Relaxed surfaces of CaBi4O9 (P2/c)

Miller indices refer to the conventional cell with roughly a = 8.2 Å, b = 5.7 Å, c = 11.5 Å, beta = 130.0°. A slab's termination, or an adsorbate's site, needn't be the most stable one. Unless it was free, the lattice is the bulk crystal's, which may come from another functional.

A (111) slab (32 Bi, 8 Ca and 72 O atoms), relaxed in r2SCAN:
112
Lattice="10.0333 0 0 -2.7725 12.4518 0 0 0 27.1158" pbc="T T F"
O 6.822 11.158 7.369
O 5.224 4.6 7.509
O 7.578 1.261 7.628
O 2.671 6.507 7.62
O 0.591 9.192 7.624
O 8.526 5.221 8.057
O 3.583 10.411 8.142
O 4.086 0.062 8.32
O 6.39 7.556 8.282
O 3.308 2.72 8.44
Bi 3.312 4.74 8.479
Bi 7.759 9.595 8.547
Bi 5.258 11.897 8.526
Bi 1.982 0.638 8.56
Bi 8.878 3.025 8.573
Ca 5.522 1.838 8.737
Bi 6.623 5.584 8.729
Bi 0.684 6.861 8.664
Bi 1.563 10.511 8.746
Ca 4.232 8.188 8.751
O 6.979 3.483 9.403
O 1.451 4.951 9.436
O -0.71 11.06 9.384
O 9.598 0.735 9.507
O 5.973 10.137 9.626
O 4.543 5.834 9.745
O 1.97 8.281 9.76
O 6.817 0.144 10.002
O 1.997 1.203 10.596
O -0.709 3.183 10.798
O 7.02 5.916 10.799
O 1.875 10.694 10.814
O -0.096 6.716 10.975
O 4.328 8.225 11.114
O 5.165 1.904 11.178
O -2.007 9.039 11.222
Bi -0.122 1.22 11.552
O 3.205 4.112 11.667
Ca 0.964 4.792 11.804
Bi 2.317 8.661 11.804
Bi 7.268 3.46 11.933
Bi 6.024 9.726 11.924
Ca -0.52 10.917 11.862
Bi 3.092 12.347 11.934
Bi 4.649 6.139 11.959
Bi 3.284 2.148 12.06
Bi 8.272 7.111 12.055
O 7.371 11.754 12.096
O 2.562 6.718 12.516
O 3.663 0.169 12.637
O 8.14 1.582 12.638
O 1.191 2.343 12.766
O 0.642 9.113 12.849
O 6.393 7.622 12.88
O 8.489 5.065 12.976
O 3.468 10.003 12.986
O 3.793 2.449 14.13
O -1.229 7.387 14.14
O 0.868 4.829 14.236
O 6.619 3.339 14.267
O 6.07 10.109 14.35
O -0.879 10.87 14.478
O 3.597 12.283 14.479
O 4.699 5.734 14.6
O -0.111 0.698 15.02
Bi -1.011 5.34 15.061
Bi 3.977 10.304 15.056
Bi 4.169 0.105 15.182
Bi 1.236 2.726 15.192
Bi 2.612 6.313 15.157
Bi -0.008 8.992 15.183
Ca 7.781 1.535 15.254
Bi 4.944 3.791 15.312
Ca 6.297 7.66 15.312
O 4.056 8.34 15.449
Bi 7.383 11.232 15.564
O 9.267 3.413 15.893
O 2.096 10.548 15.938
O 2.933 4.227 16.002
O 7.356 5.736 16.14
O 5.386 1.758 16.302
O 0.241 6.536 16.317
O -2.063 9.268 16.318
O 5.264 11.249 16.52
O 0.444 12.307 17.114
O 5.291 4.171 17.356
O 2.718 6.618 17.371
O 1.287 2.315 17.49
O -2.337 11.717 17.609
O 7.971 1.392 17.732
O 5.809 7.5 17.68
O 0.282 8.968 17.712
Bi 5.698 1.941 18.37
Ca 3.029 4.264 18.365
Bi 0.638 6.868 18.386
Ca 1.738 10.614 18.379
Bi 6.577 5.59 18.452
Bi -1.617 9.427 18.543
Bi 2.003 0.555 18.59
Bi -0.499 2.857 18.569
Bi 3.949 7.712 18.637
Bi 5.279 11.814 18.556
O 3.953 9.731 18.676
O 0.871 4.896 18.834
O 3.175 12.39 18.796
O 3.678 2.041 18.974
O -1.265 7.23 19.059
O 6.67 3.26 19.492
O 4.59 5.945 19.495
O -0.317 11.191 19.488
O 2.036 7.852 19.607
O 0.439 1.294 19.747

A (111) slab (32 Bi, 8 Ca and 72 O atoms), relaxed in r2SCAN with the first 56 atoms held:
112
Lattice="10.0333 0 0 -2.7725 12.4518 0 0 0 29.2961" pbc="T T F"
O 3.746 2.519 11.937
O -1.239 7.382 11.897
O 5.995 10.146 11.94
O 6.614 3.314 12.081
O 0.959 4.807 12.074
O -0.811 10.959 12.238
O 3.389 12.301 12.176
O 4.754 5.732 12.424
O -0.079 0.739 12.764
Bi -0.969 5.332 12.843
Bi 3.912 10.331 12.832
Bi 4.08 0.116 13.028
Ca 7.747 1.474 12.967
Bi 1.31 2.76 12.978
Bi 2.699 6.348 13.022
Ca 6.295 7.633 13.033
Bi -0.071 8.991 12.972
Bi 4.978 3.775 13.156
O 4.088 8.368 13.236
Bi 7.358 11.229 13.168
O -0.745 3.376 13.576
O 7.88 9.258 13.824
O 2.047 10.6 13.762
O 3.049 4.3 13.926
O 7.428 5.793 13.919
O 5.247 1.726 14.103
O 0.262 6.588 14.063
O 5.274 11.413 14.06
O 5.542 4.037 15.193
O 2.743 6.802 15.236
O -2.278 11.627 15.233
O 7.741 1.463 15.37
O 0.589 12.422 15.377
O 5.97 7.615 15.534
O 0.137 8.957 15.472
O 1.502 2.387 15.72
Bi 5.812 1.987 16.14
Bi 0.66 6.986 16.129
O 3.93 9.847 16.06
Bi -0.553 3.003 16.319
Ca 3.043 4.288 16.33
Bi 6.71 5.647 16.268
Bi -1.945 9.223 16.324
Ca 1.722 10.582 16.263
Bi 5.318 11.867 16.274
Bi 1.726 0.431 16.453
O 0.835 5.023 16.533
Bi 4.105 7.884 16.464
O 6.036 0.031 16.872
O 4.628 5.913 17.12
O -1.205 7.255 17.058
O -0.203 0.955 17.222
O 4.176 2.448 17.216
O 7.043 3.243 17.36
O 2.022 8.068 17.356
O -0.777 10.833 17.399
O 3.805 7.997 8.545
O 2 1.018 8.733
O -0.597 3.088 8.705
O 7.253 6.01 8.704
O 1.73 10.441 8.688
O 0.357 7.046 9.131
O 5.301 1.808 9.165
O 3.144 4.101 9.349
O -1.984 9.176 9.475
Bi 0.031 1.344 9.6
Bi 2.095 8.587 9.613
Bi 4.618 6.309 9.658
O 7.246 11.784 9.691
Bi 2.951 12.068 9.749
Bi 3.397 2.163 9.844
Bi 7.414 3.464 9.787
Ca 1.012 4.827 9.769
Bi 8.424 7.172 9.815
Bi 5.949 9.704 9.798
Ca -0.486 10.984 9.779
O 3.84 0.065 10.593
O 8.211 1.62 10.584
O 2.714 6.777 10.602
O 6.022 7.703 10.613
O 1.285 2.447 10.805
O 8.657 4.98 10.79
O 3.531 9.909 10.762
O 0.711 9.255 10.911
O 7.306 8.959 18.385
O 2.133 0.782 18.507
O -0.529 3.315 18.491
O 4.486 8.305 18.535
O 2.578 4.143 18.712
O 6.95 5.697 18.703
O 1.995 10.512 18.683
O 5.303 11.437 18.694
Ca 9.778 0.936 19.527
Bi 3.375 2.298 19.509
Bi 7.393 3.599 19.452
Bi 5.066 6.146 19.547
Ca -1.53 7.23 19.517
Bi 2.068 8.511 19.498
Bi -0.407 11.043 19.481
O 0.771 6.431 19.605
Bi 3.399 11.905 19.638
Bi 0.726 4.419 19.696
Bi 5.923 9.628 19.683
O -0.032 9.038 19.822
O 7.645 1.661 19.947
O 5.489 3.954 20.131
O -2.374 11.168 20.165
O 1.354 2.674 20.591
O 8.79 4.744 20.563
O 6.287 7.773 20.608
O 0.764 12.205 20.592
O 4.212 10.218 20.752

A (11-1) slab (24 Bi, 6 Ca and 54 O atoms), relaxed in r2SCAN:
84
Lattice="8.789 0 0 -0.8635 9.9961 0 0 0 29.1776" pbc="T T F"
O 1.404 0.461 7.819
Ca 1.924 2.636 7.891
O 0.17 4.014 8.157
O 2.924 4.839 8.154
Bi 5.515 1.043 8.674
Bi 1.079 6.117 8.705
O 4.1 8.889 8.727
O 6.189 3.387 8.893
O 3.742 2.454 9.237
O -0.526 7.909 9.295
O 7.607 1.186 9.378
Bi 4.516 4.552 9.412
Bi -0.237 9.981 9.572
Bi 8.097 3.367 9.92
O 5.75 6.01 9.981
O 1.12 2.166 10.146
O 2.534 6.766 10.269
O 0.183 5.295 10.482
Bi 3.425 8.61 10.603
O 1.598 9.687 10.685
O 5.078 0.677 10.755
Bi 7.247 7.228 11.133
O 3.76 4.197 11.309
Bi 3.044 2.11 11.356
O 7.71 9.473 11.435
O 7.178 3.099 11.688
O 5.146 8.209 11.764
Ca 6.836 0.839 12.307
Ca 1.972 5.673 12.256
O 1.524 3.451 12.685
O 0.189 7.182 12.836
O 2.772 8.309 12.759
Bi 5.612 4.311 13.222
Bi 0.858 9.327 13.267
O 4.976 2.17 13.375
O 6.395 6.758 13.694
O 3.803 5.868 13.772
Bi 4.567 7.867 13.859
O 8.598 1.311 13.988
O 5.574 9.577 14.273
Bi 0.569 3.222 14.425
O 7.608 4.398 14.376
O 1.181 5.395 14.802
Bi 8.22 6.571 14.753
O 3.215 0.215 14.905
O 0.191 8.481 15.19
Bi 4.222 1.926 15.319
O 4.986 3.925 15.406
O 2.394 3.035 15.484
O 3.813 7.622 15.802
Bi 7.931 0.465 15.911
Bi 3.177 5.482 15.956
O -0.189 2.61 16.342
O 6.017 1.484 16.419
O 7.265 6.342 16.492
Ca 6.817 4.12 16.921
Ca 1.953 8.954 16.871
O 3.643 1.584 17.413
O 1.611 6.694 17.49
O 1.079 0.32 17.743
Bi 5.745 7.683 17.821
O 5.029 5.596 17.869
Bi 1.542 2.565 18.044
O 3.711 9.116 18.423
O 7.191 0.106 18.493
Bi 5.364 1.183 18.574
O -0.183 4.498 18.696
O 6.255 3.027 18.908
O 7.669 7.626 19.032
O 3.039 3.783 19.196
Bi 0.692 6.426 19.258
Bi -0.627 9.808 19.605
Bi 4.273 5.241 19.765
O 1.182 8.607 19.799
O 0.526 1.884 19.883
O 5.047 7.338 19.941
O 2.6 6.406 20.284
O 4.689 0.904 20.45
Bi 7.71 3.676 20.473
Bi 3.274 8.75 20.503
O 5.865 4.954 21.024
O -0.17 5.779 21.02
Ca 6.865 7.157 21.287
O 7.385 9.332 21.358

A (110) slab (24 Bi, 6 Ca and 54 O atoms), relaxed in r2SCAN with the first 34 atoms held:
84
Lattice="10.0333 0 0 4.0086 9.6855 0 0 0 27.865" pbc="T T F"
Bi 1.31 3.148 11.511
O 6.162 0.139 11.748
Ca 7.747 1.936 11.939
O 9.288 3.931 11.864
O 3.049 4.919 11.879
O 9.954 1.176 11.998
O 12.776 7.718 12.26
O 5.97 8.584 12.263
Bi 4.08 0.679 12.459
O 5.247 2.559 12.922
Bi 10.693 8.195 13.036
Bi 4.105 9.153 13.046
O 5.542 5.103 13.16
Bi 6.71 6.983 13.623
O 8.828 8.764 13.819
O 12.055 9.63 13.822
Ca 3.043 5.726 14.143
O 10.869 6.487 14.084
O 7.741 2.743 14.203
O 11.535 3.731 14.217
O 4.628 7.524 14.334
Bi 9.48 4.514 14.57
O 3.362 1.342 14.717
Bi 5.812 3.498 14.748
O 0.494 0.545 14.852
O 7.043 5.094 15.467
Bi 1.726 2.141 15.572
O 4.176 4.298 15.602
Bi 8.091 1.125 15.749
O 6.918 7.801 15.986
O 6.036 1.908 16.102
O 9.83 2.896 16.117
O 10.711 8.838 16.236
Ca 8.503 9.599 16.177
O 9.397 1.796 7.36
O 2.884 3.004 7.572
Ca 10.798 3.646 7.941
O 5.283 0.991 8.235
O 5.99 9.65 8.193
Bi 7.306 2.639 8.408
Bi 10.024 0.549 8.839
Bi 3.353 1.481 8.751
O 8.704 4.204 8.801
O 8.641 7.059 9.064
O 1.168 2.05 9.622
O 3.997 8.401 9.622
Bi 9.806 8.869 9.555
O 8.13 1.134 9.66
O 11.066 4.818 9.947
Ca 6.345 7.709 9.915
O 4.82 5.808 10.084
O 7.866 9.52 10.199
O 6.608 3.312 10.432
Bi 9.022 5.499 10.434
Bi 2.722 6.49 10.38
O 3.721 2.601 10.56
O 10.319 7.129 11.236
Bi 4.98 4.159 11.327
O 7.437 6.278 11.474
O 2.729 6.489 16.433
O 9.49 5.763 16.488
Bi 4.958 8.337 16.573
O 2.052 0.453 17.125
O 2.269 3.065 17.343
Bi 7.469 6.158 17.313
Bi 10.959 7.173 17.34
O 13.377 9.077 17.467
Bi 3.379 4.901 17.848
O 5.43 6.723 17.828
O 8.735 7.623 18.15
O 8.053 1.768 18.164
Ca 9.8 3.696 18.275
O 4.7 0.742 18.36
O 7.665 4.608 18.539
O 11.403 5.485 18.525
Bi 6.03 2.445 18.77
O 11.178 8.386 19.04
Bi 2.495 1.483 19.063
O 10.585 1.885 19.443
Bi 8.629 0.291 19.524
O 3.654 3.046 19.612
Bi 9.069 8.983 19.928
O 6.905 9.539 20.169
O 6.595 1.064 20.298

A (010) slab (16 Bi, 4 Ca and 36 O atoms), relaxed in r2SCAN:
56
Lattice="8.2485 0 0 0.9201 8.7407 0 0 0 25.9072" pbc="T T F"
O 2.061 4.821 7.567
O 3.444 8.29 7.567
O 8.142 1.292 7.699
O 4.691 3.079 7.699
Bi 8.684 5.556 8.732
Bi 5.069 7.555 8.732
Ca 6.416 2.185 8.776
Bi 1.251 0.471 8.853
Bi 3.333 3.899 8.853
O 2.292 2.185 9.618
O 4.472 5.583 9.612
O 1.032 7.529 9.612
O 5.393 0.442 9.945
O 7.439 3.928 9.945
O 1.802 4.844 10.228
O 3.703 8.267 10.228
O 6.876 6.556 10.463
O 8.076 1.207 10.586
O 4.757 3.163 10.586
Bi 5.889 4.832 11.2
Bi 7.864 8.28 11.2
Bi 3.954 1.295 11.548
Bi 0.631 3.076 11.548
Ca 2.752 6.556 11.598
O 4.805 5.921 12.501
O 8.948 7.19 12.501
O 5.665 0.406 12.629
O 7.167 3.964 12.629
O 2.001 4.777 13.278
O 3.503 8.334 13.278
O 0.221 1.551 13.406
O 4.363 2.819 13.406
Ca 6.416 2.185 14.309
Bi 8.538 5.665 14.359
Bi 5.215 7.446 14.359
Bi 1.305 0.461 14.707
Bi 3.279 3.909 14.707
O 4.412 5.577 15.321
O 1.093 7.534 15.321
O 2.292 2.185 15.444
O 5.466 0.474 15.679
O 7.367 3.896 15.679
O 1.729 4.813 15.963
O 3.775 8.298 15.963
O 8.136 1.212 16.296
O 4.697 3.158 16.296
O 6.876 6.556 16.289
Bi 5.835 4.842 17.054
Ca 2.752 6.556 17.132
Bi 7.918 8.269 17.054
Bi 4.099 1.186 17.175
Bi 0.485 3.185 17.175
O 4.478 5.662 18.208
O 1.027 7.449 18.208
O 5.725 0.45 18.34
O 7.108 3.92 18.34
